Relaxed crystal structures

YCuO2 (P2/c), relaxed in r2SCAN:
{"group": "P2/n", "cell": {"a": 3.534, "b": 7.776, "c": 4.207, "beta": 92.4}, "sites": [["Y", "2f", 0.75, 0.1402, 0.25], ["Cu", "2c", 0, 0.5, 0], ["O", "2e", 0.25, 0.9531, 0.25], ["O", "2e", 0.25, 0.3359, 0.25]]}

LaAuO2 (P2/c), relaxed in r2SCAN:
{"group": "P2/n", "cell": {"a": 3.942, "b": 8.388, "c": 4.423, "beta": 91.48}, "sites": [["La", "2f", 0.75, 0.1419, 0.25], ["Au", "2c", 0, 0.5, 0], ["O", "2e", 0.25, 0.9664, 0.25], ["O", "2e", 0.25, 0.3282, 0.25]]}

CuScO2 (Pna21), relaxed in r2SCAN:
{"group": "Pna2_1", "cell": {"a": 5.804, "b": 6.412, "c": 5.489}, "sites": [["Sc", "4a", 0.1168, 0.1131, 0], ["Cu", "4a", 0.1388, 0.6246, 0.0416], ["O", "4a", 0.071, 0.1207, 0.3613], ["O", "4a", 0.0554, 0.6356, 0.3868]]}

LuCuO2 (P42/mmc), relaxed in r2SCAN:
{"group": "P4_2/mmc", "cell": {"a": 3.635, "c": 11.309}, "sites": [["Lu", "2e", 0, 0, 0.25], ["Cu", "2c", 0, 0.5, 0], ["O", "4i", 0, 0.5, 0.159]]}
